Relaxed structures: In0.5625Al0.4375As/GaAs0.1875Sb0.8125 on InP(110)

Each layer is strained to the substrate's lattice, and an alloy is one quasirandom cell.

A superlattice of the two layers (Al14As38Ga32In18Sb26), relaxed in r2SCAN:
128
Lattice="8.3226 0 0 0 11.77 0 0 0 33.973" pbc="T T T"
As 2.183 4.364 0.999
As 2.095 10.205 1.019
As 6.227 10.16 1.018
As 6.131 4.281 1.144
Al 4.179 5.768 1.141
In 8.295 5.769 1.059
In 4.182 11.745 1.078
In 8.302 11.711 1.074
As 8.224 1.511 3.166
In 2.137 2.884 3.187
Al 6.195 2.876 3.194
As 4.162 7.051 3.241
As 0.005 7.261 3.193
In 2.147 8.719 3.161
In 6.183 8.717 3.207
As 4.275 1.364 3.292
As 2.185 10.339 5.226
As 6.142 4.236 5.263
Al 4.195 5.739 5.328
In 8.287 5.748 5.303
Al 4.191 11.74 5.313
In 8.285 11.75 5.296
As 2.177 4.35 5.378
As 6.127 10.224 5.378
As 4.161 1.479 7.264
Al 2.125 2.893 7.342
Al 6.199 2.883 7.327
As 8.221 7.358 7.348
In 2.138 8.722 7.291
Al 6.196 8.721 7.33
As 0.001 1.614 7.354
As 4.278 7.163 7.356
As 2.185 4.327 9.337
As 6.228 10.131 9.322
As 6.13 4.222 9.412
Al 4.192 5.743 9.397
In 8.287 5.754 9.423
As 2.082 10.239 9.405
In 4.19 11.744 9.417
In 8.282 11.751 9.413
As 8.215 1.504 11.546
In 2.132 2.882 11.548
Al 6.197 2.882 11.498
As 4.168 7.045 11.501
In 2.142 8.713 11.506
In 6.188 8.726 11.531
As 4.282 1.368 11.637
As 0.001 7.239 11.577
As 2.191 10.353 13.545
As 6.135 4.238 13.552
Al 4.189 5.749 13.607
As 2.184 4.346 13.737
In 8.288 5.732 13.7
As 6.13 10.226 13.704
In 8.294 11.743 13.68
Al 4.187 11.757 13.674
Al 6.214 2.852 15.582
As 4.247 7.205 15.606
Al 6.215 8.704 15.634
In 2.119 8.756 15.6
As 4.14 1.482 15.666
Al 2.104 2.948 15.741
As 0.016 1.603 15.755
As 8.248 7.338 15.759
Ga 4.183 0.092 17.698
Sb 6.266 4.413 17.724
As 2.041 4.455 17.734
Ga 4.081 5.85 17.679
Sb 6.281 10.335 17.722
Ga 8.303 0.224 17.789
Ga 0.061 5.966 17.793
Sb 2.044 10.41 17.822
Sb 4.156 1.564 19.846
Ga 1.997 3.051 19.791
As 0.016 7.385 19.847
Sb 4.148 7.391 19.81
As 0.019 1.571 19.864
Ga 6.342 2.971 19.899
Ga 1.984 8.846 19.908
Ga 6.342 8.83 19.862
Ga 0.018 0.195 21.93
Ga 0.01 6.067 21.928
Ga 4.145 0.09 22
Sb 2.047 4.472 22.014
Sb 6.276 4.492 22.023
Ga 4.152 5.97 21.996
Sb 2.045 10.35 22.041
Sb 6.277 10.358 22.01
Sb 0.014 1.553 24.202
Sb 4.141 1.565 24.192
Ga 6.258 3.072 24.219
Sb 0.017 7.386 24.202
Sb 4.145 7.394 24.213
Ga 6.264 8.925 24.22
Ga 2.061 8.951 24.24
Ga 2.054 3.143 24.3
Ga 4.166 0.079 26.351
Ga 8.32 0.184 26.445
As 2.037 4.483 26.388
Sb 6.261 4.47 26.427
Ga 4.058 5.877 26.386
Ga 0.077 5.971 26.431
Sb 2.048 10.369 26.428
Sb 6.277 10.36 26.401
Ga 1.995 3.051 28.419
As 0.024 1.574 28.481
Sb 4.145 1.564 28.478
As 0.021 7.401 28.461
Sb 4.145 7.391 28.522
Ga 6.337 8.815 28.513
Ga 6.337 2.963 28.571
Ga 1.989 8.85 28.56
Ga 0.01 0.203 30.54
Ga 0.003 6.079 30.525
Ga 4.149 0.068 30.604
Sb 2.039 4.482 30.638
Sb 6.284 4.487 30.718
Ga 4.158 5.96 30.695
Sb 2.039 10.345 30.713
Sb 6.279 10.355 30.659
Sb 4.168 1.552 32.766
Sb 8.319 1.565 32.791
Sb 8.319 7.409 32.777
Ga 2.085 3.089 32.881
Sb 4.173 7.344 32.936
Ga 2.091 8.92 32.933
Ga 6.237 8.934 32.891
Ga 6.241 3.098 32.959
